Relaxed structures from a DFT study of an O vacancy near the interface of amorphous Al2O3 on amorphous InGaZn4O7

They can include metastable forms and reference structures, such as a clean host or a free molecule. Learned potentials proposed many of the starting structures, and made any amorphous part.

A periodic cell (Al52Ga11In11O154Zn44, charge +2), relaxed in HSE06:
272
Lattice="11 0 0 0 11 0 0 0 25.5228" pbc="T T T"
Al 3.622 1.337 0.033
Zn 0.577 1.349 0.117
O 5.548 3.888 0.141
Zn 3.602 4.354 0.052
O 8.583 7.772 0.148
Zn 2.354 6.858 0.202
Al 10.679 4.608 0.335
Zn 5.09 8.659 0.326
Zn 10.543 7.912 0.43
Ga 6.658 0.485 0.457
O 7.006 9.722 0.544
In 7.559 5.848 0.616
O 3.199 8.79 0.733
Zn 8.67 2.243 1.37
O 3.008 5.589 1.436
O 5.992 7.232 1.359
O 3.961 1.867 1.694
O 10.489 1.559 1.804
O 7.837 3.896 2.03
O 6.894 1.315 2.075
O 10.867 4.489 2.135
In 7.749 8.441 2.071
In 5.808 3.167 2.182
O 0.859 7.601 2.156
Zn 4.487 6.542 2.332
Zn 1.372 5.726 2.542
O 8.517 6.529 2.489
Zn 2.403 8.853 2.543
Zn 10.725 10.881 2.706
O 9.556 9.348 2.92
Ga 3.083 0.934 3.036
O 1.704 10.644 3.016
Zn 0.384 2.793 3.136
O 4.988 4.891 3.212
In 8.933 4.811 3.566
Zn 10.556 7.771 3.599
O 3.8 7.886 3.62
O 6.979 9.562 3.608
Zn 6.318 0.61 3.811
O 4.417 10.989 3.846
O 2.208 2.407 3.852
O 5.548 2.551 4.291
In 3.616 3.813 4.426
Zn 5.318 8.91 4.402
O 2.001 5.376 4.472
Ga 8.664 10.01 4.545
O 10.318 0.16 4.733
O 10.305 3.406 4.728
Zn 5.826 5.683 4.792
O 9.912 6.356 4.919
O 0.942 8.349 4.992
Zn 1.082 10.318 5.001
Zn 2.643 7.274 5.079
O 7.704 0.428 5.292
O 7.632 4.962 5.26
O 6.393 7.337 5.509
In 0.312 4.962 5.628
Zn 4.279 0.392 5.745
O 8.957 8.666 5.771
Zn 9.459 1.509 5.885
Ga 8.164 6.886 5.853
O 4.638 4.61 6.017
In 6.497 3.182 6.119
O 2.401 0.102 6.164
O 5.158 9.686 6.177
In 10.73 7.982 6.704
O 3.263 7.66 6.862
Zn 6.707 10.759 6.869
O 5.485 1.402 6.951
Zn 1.55 1.466 7.139
O 8.243 2.404 7.104
Zn 5.322 8.073 7.179
O 0.601 6.054 7.366
Zn 2.719 9.498 7.42
O 10.754 1.471 7.623
O 8.825 6.934 7.673
O 0.745 9.368 7.765
Zn 4.779 5.099 7.896
O 2.863 2.428 8.069
O 6.362 4.036 8.122
Zn 2.363 6.691 8.25
Zn 4.263 1.137 8.477
Zn 9.665 2.806 8.511
O 5.721 6.739 8.473
O 6.841 9.735 8.495
Zn 6.984 2.297 8.717
Zn 7.444 5.604 8.757
O 3.804 10.296 8.833
Zn 0.04 10.843 8.765
Zn 10.459 5.61 9.011
In 8.355 8.512 9.101
O 3.318 5.204 9.178
Ga 2.438 3.62 9.329
O 8.941 4.439 9.327
O 0.689 3.997 9.602
O 9.51 10.123 9.779
O 5.652 1.419 9.862
O 2.385 7.675 9.876
O 8.523 2.043 10.065
Zn 5.715 10.254 10.112
O 1.236 0.091 10.342
O 10.492 7.062 10.284
Zn 5.611 7.234 10.349
O 7.602 7.064 10.364
In 2.87 9.591 10.589
Ga 8.537 0.394 10.856
O 3.465 3.15 10.988
Ga 8.389 3.665 11.102
Ga 1.099 7.29 11.097
Zn 3.469 5.359 11.237
O 4.791 8.781 11.153
Ga 5.302 2.512 11.267
O 6.541 3.9 11.325
Zn 0.37 4.455 11.496
Zn 10.742 9.96 11.461
O 7.119 10.488 11.453
In 2.062 1.509 11.622
O 3.718 0.21 11.673
Zn 8.988 6.955 11.726
O 9.527 4.933 11.89
O 5.008 6.162 11.983
O 1.209 8.857 12.035
O 1.729 5.814 12.109
O 9.767 0.439 12.208
O 0.56 2.723 12.276
O 9.405 8.65 12.672
Zn 6.49 5.267 12.822
O 8.367 2.627 12.885
Zn 4.781 7.911 12.951
O 5.497 1.792 13.097
Zn 7.764 9.652 13.061
Ga 10.073 1.987 13.21
Al 4.166 0.515 13.32
O 2.911 1.68 13.647
O 7.969 6.273 13.641
Zn 0.018 8.56 13.733
Zn 9.637 5.332 13.854
O 3.066 7.571 13.898
Ga 7.065 2.42 14.149
Zn 4.249 3.233 14.09
Al 2.064 6.105 14.088
O 6.357 8.436 14.103
O 2.692 4.423 14.238
Zn 1.408 2.802 14.276
O 0.275 6.663 14.297
O 6.16 4.068 14.419
O 4.22 10.081 14.361
O 0.12 1.269 14.479
O 10.415 3.758 14.498
O 7.163 10.783 14.602
O 1.235 9.664 14.819
Al 7.584 7.415 14.967
Al 2.861 8.97 14.951
Al 5.791 9.836 15.291
Al 0.33 10.997 15.582
O 7.784 1.948 15.793
O 9.078 7.833 15.825
Al 8.107 0.233 16.01
O 4.207 2.917 15.998
Al 6.042 4.933 16.038
O 1.922 6.033 16.041
O 9.67 10.427 15.964
O 4.381 5.506 16.07
Al 0.272 6.718 16.123
Al 10.699 3.793 16.204
Al 2.97 4.317 16.189
O 6.736 6.534 16.19
O 1.419 3.248 16.306
O 5.29 0.161 16.597
O 3.204 8.468 16.581
O 10.18 5.459 16.701
O 6.483 8.995 16.707
O 7.451 4.257 16.974
Al 9.729 8.969 16.976
O 0.888 0.525 17.078
O 0.354 8.231 17.073
Al 4.742 1.748 17.158
O 9.789 2.896 17.327
Al 3.48 6.406 17.411
Al 1.566 1.983 17.604
Al 7.913 2.574 17.557
Al 8.636 5.386 17.645
O 7.721 0.13 17.754
Al 6.406 7.514 17.791
Al 1.961 8.669 17.838
O 3.223 1.524 18.035
O 3.059 4.658 17.964
Al 6.096 10.297 18.009
O 6.078 2.466 18.138
O 5.007 6.575 18.409
O 7.765 6.626 18.55
O 2.405 7.179 18.606
O 9.451 9.464 18.661
O 2.236 10.03 18.876
O 1.036 2.944 18.971
O 5.927 8.849 19.055
O 8.707 1.957 19.168
Al 10.148 3.086 19.183
O 9.162 4.612 19.185
O 5.112 0.202 19.338
Al 8.927 0.187 19.26
Al 3.336 0.332 19.314
Al 2.484 4.17 19.532
Al 5.703 3.129 19.72
O 3.92 3.108 20.143
O 6.424 4.722 20.053
O 1.115 5.3 20.075
Al 5.161 5.958 20.058
O 0.707 8.419 20.143
Al 9.98 8.536 20.057
Al 8.127 5.666 20.188
O 10.663 0.281 20.255
Al 2.004 6.962 20.322
Al 1.164 10.15 20.433
O 9.28 7.042 20.46
O 3.552 5.586 20.632
Al 5.018 8.659 20.562
O 7.746 10.796 20.557
O 2.422 0.43 20.818
Al 6.118 0.373 20.901
O 10.512 3.044 21.003
O 3.292 8.338 20.961
O 5.916 2.105 21.144
O 5.841 7.177 21.168
Al 0.548 4.391 21.441
O 9.527 9.209 21.649
O 5.264 10.007 21.641
Al 10.752 1.429 21.69
Al 4.279 2.634 21.863
O 8.36 5.581 22.036
O 2.158 3.796 22.065
O 1.818 6.641 22.132
Al 9.018 7.327 22.187
Al 8.405 10.492 22.222
O 0.924 10.101 22.367
O 9.231 1.128 22.517
Al 3.273 5.351 22.504
Al 2.341 0.33 22.599
Al 2.959 8.08 22.724
O 3.96 1.156 22.778
O 4.702 4.092 22.824
O 6.82 0.347 22.951
O 1.065 1.627 22.971
O 10.776 4.858 22.975
O 7.619 7.962 22.989
Al 5.962 7.242 23.062
O 4.199 6.848 23.151
Al 8.954 4.608 23.336
O 10.416 7.516 23.279
O 7.561 3.4 23.384
Al 10.603 9.329 23.375
Al 5.05 10.568 23.369
Al 7.892 1.678 23.513
O 3.24 9.853 23.476
Al 0.786 6.38 23.637
Al 1.648 3.29 23.779
O 8.954 9.967 23.89
Al 6.051 4.236 23.972
O 2.302 5.122 24.113
O 5.744 8.892 24.053
O 6.523 5.901 24.192
O 1.908 7.887 24.185
Al 7.706 8.894 24.537
O 3.004 2.73 24.772
Al 2.109 9.562 24.994
O 5.046 0.406 25.073
O 0.392 3.194 25.099
O 9.075 4.766 25.115
O 0.291 9.555 25.091
O 8.016 1.471 25.233
O 0.365 6.168 25.433
O 2.188 0.303 25.517

A periodic cell (Al52Ga11In11O154Zn44, charge +1, net moment 1 μB), relaxed in HSE06:
272
Lattice="11 0 0 0 11 0 0 0 25.5228" pbc="T T T"
Al 3.623 1.343 0.015
Zn 3.568 4.39 0.032
Zn 0.564 1.34 0.113
O 5.519 3.887 0.139
O 8.565 7.746 0.149
Al 10.687 4.59 0.33
Zn 5.089 8.634 0.349
Zn 2.225 6.95 0.369
Zn 10.514 7.903 0.441
Ga 6.652 0.478 0.475
In 7.57 5.814 0.648
O 7.004 9.713 0.552
O 3.203 8.825 0.767
Zn 8.648 2.266 1.377
O 2.991 5.589 1.437
O 6.009 7.202 1.383
O 3.959 1.853 1.678
O 10.461 1.529 1.766
O 7.8 3.942 2.014
O 6.887 1.332 2.08
O 10.879 4.458 2.115
O 0.891 7.569 2.127
In 7.756 8.424 2.082
In 5.771 3.173 2.19
Zn 4.469 6.531 2.339
O 8.621 6.547 2.526
Zn 1.369 5.669 2.606
Zn 2.398 8.861 2.605
Zn 10.721 10.859 2.695
O 9.57 9.312 2.89
Ga 3.08 0.935 3.032
O 1.699 10.655 3.001
Zn 0.351 2.752 3.124
O 4.958 4.885 3.225
In 8.957 4.788 3.593
Zn 10.525 7.682 3.578
O 3.807 7.877 3.631
O 6.983 9.562 3.597
Zn 6.313 0.613 3.82
O 2.193 2.406 3.821
O 4.413 10.986 3.84
O 5.525 2.548 4.292
Zn 5.327 8.905 4.408
In 3.569 3.827 4.459
O 1.989 5.37 4.485
Ga 8.678 9.994 4.533
O 10.154 3.285 4.62
O 10.303 0.137 4.704
Zn 5.801 5.697 4.791
O 0.955 8.361 4.914
O 9.996 6.246 4.992
Zn 1.064 10.328 5.026
Zn 2.619 7.24 5.083
O 7.71 0.418 5.274
O 7.606 4.977 5.251
O 6.388 7.344 5.503
Zn 4.257 0.398 5.74
O 8.985 8.601 5.7
Zn 9.44 1.583 5.783
In 0.363 4.732 5.774
Ga 8.169 6.845 5.842
O 4.64 4.611 6.032
In 6.467 3.197 6.119
O 2.371 0.178 6.162
O 5.167 9.707 6.173
In 10.767 7.924 6.631
O 5.464 1.415 6.95
O 3.255 7.693 6.852
Zn 6.709 10.792 6.86
Zn 1.512 1.675 6.997
O 8.201 2.394 7.081
Zn 5.293 8.08 7.159
O 0.617 6.134 7.432
Zn 2.689 9.54 7.399
O 10.736 1.481 7.583
O 8.772 6.928 7.669
O 0.724 9.375 7.692
Zn 4.788 5.123 7.905
O 2.852 2.413 8.108
O 6.367 4.054 8.137
Zn 2.356 6.724 8.255
Zn 9.638 2.819 8.443
Zn 4.239 1.125 8.472
O 5.718 6.77 8.47
O 6.874 9.798 8.501
Zn 6.967 2.293 8.703
Zn 7.464 5.622 8.735
Zn 0.062 10.87 8.691
O 3.813 10.278 8.819
Zn 10.495 5.612 9.011
In 8.36 8.521 9.058
O 3.333 5.226 9.187
Ga 2.446 3.646 9.323
O 8.961 4.443 9.319
O 0.717 4.027 9.653
O 9.536 10.12 9.748
O 5.641 1.423 9.859
O 2.413 7.672 9.909
O 8.523 2.044 10.046
Zn 5.731 10.269 10.107
O 1.242 0.089 10.316
O 10.508 7.053 10.318
Zn 5.625 7.254 10.345
O 7.612 7.09 10.355
In 2.884 9.598 10.579
Ga 8.553 0.384 10.814
O 3.479 3.167 11.001
Ga 8.402 3.668 11.073
Ga 1.115 7.291 11.115
Zn 3.478 5.381 11.227
O 4.809 8.8 11.159
Ga 5.304 2.522 11.261
O 6.556 3.897 11.334
Zn 10.766 9.957 11.403
Zn 0.37 4.468 11.524
O 7.131 10.51 11.452
In 2.063 1.525 11.584
O 3.711 0.22 11.668
Zn 8.997 6.969 11.712
O 9.518 4.933 11.896
O 5.02 6.173 11.984
O 1.215 8.868 12.042
O 1.744 5.822 12.139
O 9.778 0.419 12.178
O 0.556 2.715 12.278
O 9.401 8.65 12.684
Zn 6.501 5.267 12.817
O 8.38 2.622 12.896
Zn 4.786 7.92 12.947
O 5.493 1.797 13.102
Zn 7.773 9.666 13.052
Ga 10.072 1.951 13.178
Al 4.152 0.529 13.314
O 2.894 1.69 13.639
O 7.964 6.277 13.655
Zn 0.024 8.581 13.72
Zn 9.632 5.346 13.853
O 3.076 7.583 13.908
Ga 7.069 2.416 14.148
Zn 4.244 3.233 14.085
Al 2.072 6.115 14.089
O 6.356 8.448 14.105
Zn 1.391 2.82 14.263
O 2.698 4.431 14.254
O 0.289 6.691 14.312
O 6.165 4.066 14.421
O 4.219 10.1 14.36
O 0.081 1.296 14.506
O 10.461 3.812 14.508
O 7.168 10.789 14.608
O 1.236 9.689 14.815
Al 2.86 8.99 14.948
Al 7.58 7.425 14.97
Al 5.788 9.844 15.289
Al 0.326 0.011 15.587
O 7.781 1.95 15.805
O 9.062 7.842 15.845
Al 8.107 0.235 16.019
O 4.207 2.91 15.998
Al 6.05 4.937 16.033
O 9.672 10.433 15.977
O 4.387 5.498 16.087
O 1.936 6.04 16.058
Al 0.289 6.729 16.13
Al 10.717 3.817 16.212
Al 2.976 4.311 16.193
O 6.73 6.541 16.191
O 1.429 3.248 16.316
O 5.293 0.165 16.602
O 3.204 8.5 16.579
O 10.195 5.479 16.726
O 6.461 8.993 16.709
O 7.46 4.269 16.974
Al 9.732 8.974 16.983
O 0.893 0.531 17.083
O 0.36 8.244 17.075
Al 4.746 1.75 17.16
O 9.794 2.919 17.326
Al 3.477 6.389 17.424
Al 1.573 1.986 17.61
Al 7.921 2.591 17.552
Al 8.645 5.396 17.652
O 7.72 0.108 17.762
Al 6.401 7.512 17.791
Al 1.969 8.679 17.835
O 3.229 1.522 18.043
O 3.06 4.648 17.977
Al 6.091 10.291 18.012
O 6.086 2.468 18.138
O 5.005 6.573 18.416
O 7.761 6.627 18.556
O 2.408 7.187 18.608
O 9.46 9.461 18.671
O 2.237 10.031 18.885
O 1.038 2.941 18.982
O 5.93 8.845 19.061
O 8.715 1.95 19.154
Al 10.15 3.087 19.182
O 9.157 4.611 19.192
O 5.115 0.197 19.348
Al 8.927 0.18 19.261
Al 3.34 0.331 19.324
Al 2.489 4.17 19.554
Al 5.71 3.12 19.724
O 3.929 3.096 20.148
O 6.425 4.714 20.055
O 1.11 5.308 20.074
Al 5.163 5.949 20.061
Al 9.985 8.534 20.067
Al 8.123 5.668 20.194
O 0.711 8.418 20.153
O 10.667 0.278 20.264
Al 2.004 6.968 20.326
Al 1.169 10.149 20.446
O 9.283 7.039 20.466
O 3.551 5.575 20.628
Al 5.024 8.647 20.569
O 7.755 10.793 20.565
O 2.43 0.42 20.83
Al 6.125 0.361 20.912
O 10.5 3.043 21.001
O 3.301 8.327 20.97
O 5.927 2.095 21.148
O 5.852 7.164 21.168
Al 0.536 4.394 21.437
O 5.276 9.991 21.649
Al 10.748 1.432 21.692
O 9.533 9.205 21.658
Al 4.289 2.62 21.867
O 2.151 3.789 22.034
O 8.355 5.579 22.039
O 1.825 6.646 22.136
Al 9.028 7.32 22.197
Al 8.411 10.484 22.234
O 0.931 10.092 22.38
O 9.233 1.123 22.528
Al 3.269 5.338 22.501
Al 2.342 0.322 22.613
Al 2.971 8.06 22.742
O 3.967 1.143 22.781
O 4.702 4.084 22.818
O 6.825 0.334 22.955
O 1.067 1.625 22.956
O 10.766 4.857 22.968
O 7.622 7.96 22.988
O 4.212 6.823 23.141
Al 5.972 7.222 23.068
Al 8.948 4.603 23.341
O 10.431 7.508 23.281
O 7.553 3.394 23.384
Al 10.61 9.317 23.387
Al 5.055 10.55 23.379
Al 7.888 1.673 23.521
O 3.251 9.834 23.475
Al 0.811 6.369 23.654
Al 1.648 3.284 23.764
O 8.957 9.953 23.903
Al 6.042 4.231 23.983
O 2.278 5.098 24.086
O 5.744 8.869 24.069
O 6.537 5.889 24.198
O 1.939 7.861 24.219
Al 7.699 8.882 24.545
O 3.013 2.738 24.753
Al 2.12 9.556 24.999
O 5.049 0.398 25.07
O 0.391 3.181 25.077
O 9.076 4.744 25.117
O 0.298 9.531 25.099
O 8.002 1.47 25.239
O 0.342 6.16 25.426
O 2.184 0.313 25.456

A periodic cell (Al52Ga11In11O154Zn44), relaxed in HSE06:
272
Lattice="11 0 0 0 11 0 0 0 25.5228" pbc="T T T"
Al 3.655 1.345 0.026
Zn 3.591 4.391 0.045
Zn 0.592 1.32 0.193
O 5.557 3.88 0.151
O 8.589 7.74 0.166
Al 10.726 4.571 0.347
Zn 2.226 6.969 0.415
Zn 10.541 7.901 0.425
Zn 5.113 8.633 0.358
Ga 6.686 0.486 0.493
O 7.035 9.718 0.562
In 7.624 5.812 0.67
O 3.233 8.831 0.787
Zn 8.681 2.286 1.423
O 6.055 7.193 1.399
O 3.015 5.588 1.45
O 3.995 1.866 1.687
O 10.472 1.527 1.824
O 6.916 1.339 2.108
O 7.862 3.982 2.087
O 10.918 4.455 2.13
O 0.911 7.568 2.086
In 7.77 8.438 2.102
In 5.828 3.195 2.2
Zn 4.484 6.553 2.341
Zn 1.388 5.676 2.65
O 8.725 6.599 2.585
Zn 2.363 8.891 2.642
Zn 10.758 10.865 2.81
O 9.55 9.352 2.907
Ga 3.066 0.942 3.013
O 1.705 10.689 2.963
Zn 0.351 2.76 3.159
O 5.011 4.909 3.227
Zn 10.491 7.647 3.512
O 3.807 7.894 3.624
O 6.945 9.547 3.63
In 9.045 4.846 3.703
O 2.213 2.43 3.804
O 4.41 0.032 3.857
Zn 6.313 0.631 3.852
O 5.581 2.579 4.316
In 3.609 3.824 4.415
O 2.088 5.367 4.489
Zn 5.26 8.96 4.459
Ga 8.633 9.972 4.559
O 10.209 3.272 4.705
O 10.235 0.11 4.784
Zn 5.752 5.733 4.828
O 0.963 8.384 4.814
O 10.307 6.118 4.959
Zn 2.617 7.277 5.078
O 7.62 5.146 5.3
O 7.656 0.372 5.361
Zn 0.909 10.284 5.359
O 6.195 7.395 5.629
O 8.955 8.444 5.575
Zn 4.177 0.473 5.732
In 0.567 4.608 5.849
Zn 9.395 1.584 5.872
O 4.615 4.597 6.044
Ga 7.943 6.918 5.997
O 2.326 0.309 6.242
In 6.406 3.225 6.192
O 5.017 9.767 6.216
In 10.753 7.782 6.485
O 3.174 7.763 6.867
Zn 6.577 10.817 6.909
O 5.326 1.474 6.996
Zn 1.45 1.781 7.044
O 8.137 2.463 7.124
Zn 5.213 8.171 7.292
O 0.633 9.452 7.376
O 0.535 6.141 7.516
Zn 2.689 9.62 7.462
O 10.644 1.474 7.576
O 8.654 6.956 7.743
Zn 4.614 5.102 7.951
O 6.202 4.058 8.19
Zn 2.283 6.815 8.268
Ga 1.798 3.898 8.407
O 6.724 9.65 8.447
Zn 9.651 2.873 8.538
Zn 4.185 1.216 8.555
O 5.518 6.75 8.555
Zn 10.986 10.813 8.592
O 2.507 2.197 8.799
Zn 6.954 2.386 8.804
Zn 7.242 5.648 8.862
O 3.784 10.331 8.916
Zn 10.202 5.729 8.998
O 3.021 5.103 9.058
In 8.295 8.538 9.176
O 8.731 4.491 9.343
O 0.325 3.974 9.477
O 9.48 10.147 9.697
O 5.633 1.417 9.92
O 2.342 7.759 9.89
O 8.515 2.062 10.07
Zn 5.676 10.271 10.09
O 1.146 10.988 10.192
O 10.415 7.143 10.303
O 7.491 7.111 10.433
Zn 5.478 7.295 10.41
In 2.822 9.643 10.701
Ga 8.548 0.398 10.828
In 2.094 1.731 10.911
Ga 8.389 3.693 11.112
Ga 1.06 7.287 11.086
Zn 3.427 5.109 11.208
O 4.739 8.879 11.248
Ga 5.359 2.485 11.387
O 3.657 3.188 11.434
O 6.568 3.901 11.363
Zn 0.378 4.411 11.42
Zn 10.773 10.006 11.383
O 7.16 10.405 11.363
O 3.411 0.354 11.823
Zn 8.943 6.975 11.753
O 9.562 4.941 11.854
O 4.899 6.15 11.946
O 1.169 8.85 12.046
O 1.681 5.787 12.057
O 9.79 0.459 12.157
O 0.723 2.663 12.171
O 9.377 8.677 12.66
Zn 6.429 5.309 12.785
O 8.436 2.636 12.888
Zn 4.708 7.867 12.984
Zn 7.716 9.601 13.028
O 5.592 1.649 13.124
Ga 10.173 1.997 13.134
Al 4.076 0.55 13.416
O 7.968 6.255 13.615
Zn 10.994 8.607 13.699
Zn 9.637 5.301 13.808
O 2.985 7.552 13.883
Al 1.992 6.083 14.032
Ga 7.095 2.421 14.116
Zn 1.562 2.696 14.14
Zn 4.304 3.256 14.125
O 6.319 8.347 14.105
O 2.724 4.441 14.228
O 0.204 6.691 14.23
O 3.177 1.671 14.322
O 6.175 4.073 14.348
O 4.205 10.004 14.34
O 0.171 1.267 14.437
O 10.52 3.753 14.392
O 7.194 10.659 14.614
O 1.223 9.645 14.848
Al 7.545 7.335 14.98
Al 2.837 8.934 14.954
Al 5.771 9.781 15.259
Al 0.356 0.019 15.57
O 7.787 1.896 15.771
O 9.022 7.84 15.848
Al 8.114 0.188 15.989
O 4.332 5.699 16.014
O 1.801 6.009 15.977
O 9.704 10.432 15.966
Al 10.758 3.787 16.108
Al 2.941 4.459 16.148
Al 5.887 4.785 16.068
Al 0.177 6.722 16.052
O 4.593 3.257 16.182
O 6.79 6.388 16.23
O 1.488 3.267 16.26
O 5.325 0.17 16.565
O 10.097 5.431 16.586
O 3.168 8.418 16.595
O 6.352 8.907 16.698
O 7.394 4.169 16.983
Al 9.723 8.972 16.972
O 0.902 0.554 17.07
Al 4.842 1.79 17.126
O 0.322 8.193 17.073
O 9.845 2.894 17.247
Al 3.517 6.498 17.42
Al 1.622 2.011 17.532
Al 7.965 2.547 17.525
Al 8.557 5.364 17.553
O 7.734 0.009 17.733
Al 6.423 7.459 17.793
Al 1.913 8.651 17.842
O 3.286 1.537 17.948
O 3.057 4.74 17.932
Al 6.081 10.246 17.979
O 6.175 2.342 18.214
O 5.029 6.558 18.441
O 7.785 6.599 18.564
O 2.423 7.199 18.634
O 9.49 9.438 18.673
O 2.218 10.038 18.842
O 1.098 2.95 18.925
O 8.798 1.9 19.085
Al 10.204 3.077 19.105
O 9.177 4.58 19.105
O 5.991 8.82 19.077
Al 8.947 0.142 19.24
O 5.093 0.131 19.325
Al 3.332 0.339 19.253
Al 2.519 4.188 19.488
Al 5.75 3.101 19.729
O 3.954 3.111 20.103
O 6.465 4.694 20.061
O 1.154 5.292 20.087
Al 5.206 5.934 20.083
Al 10.017 8.514 20.066
Al 8.192 5.632 20.157
O 0.743 8.411 20.151
O 10.688 0.25 20.267
Al 2.047 6.958 20.345
Al 1.193 10.145 20.431
O 9.335 7.01 20.46
O 3.588 5.578 20.639
Al 5.062 8.641 20.574
O 7.771 10.81 20.562
O 2.462 0.417 20.796
Al 6.118 0.345 20.855
O 10.547 3.023 20.944
O 3.337 8.328 20.983
O 5.909 2.064 21.148
O 5.881 7.156 21.188
Al 0.594 4.346 21.431
Al 10.766 1.423 21.671
O 9.542 9.189 21.65
O 5.322 9.986 21.659
Al 4.259 2.63 21.848
O 2.218 3.748 22.044
O 8.41 5.545 22.024
O 1.864 6.637 22.147
Al 9.057 7.294 22.19
Al 8.428 10.485 22.231
O 0.969 10.072 22.364
O 9.259 1.122 22.529
Al 3.309 5.329 22.51
Al 2.368 0.313 22.59
O 3.977 1.143 22.776
O 4.74 4.076 22.814
Al 3.009 8.055 22.757
O 1.088 1.616 22.932
O 6.864 0.321 23
O 10.817 4.802 22.968
O 7.661 7.927 23.006
Al 6.006 7.207 23.082
O 4.245 6.813 23.159
Al 8.987 4.582 23.345
O 10.469 7.487 23.267
O 7.588 3.377 23.393
Al 10.642 9.303 23.372
Al 5.095 10.56 23.383
O 3.285 9.832 23.482
Al 7.926 1.658 23.55
Al 0.854 6.35 23.661
Al 1.671 3.261 23.775
O 8.99 9.938 23.897
Al 6.075 4.215 23.987
O 2.303 5.081 24.086
O 5.783 8.859 24.08
O 6.576 5.871 24.208
O 1.978 7.848 24.235
Al 7.727 8.876 24.549
O 3.05 2.737 24.759
Al 2.156 9.555 25.007
O 5.083 0.405 25.081
O 0.427 3.151 25.105
O 9.111 4.724 25.128
O 0.332 9.525 25.079
O 8.044 1.482 25.274
O 0.362 6.141 25.419
O 2.214 0.314 25.47
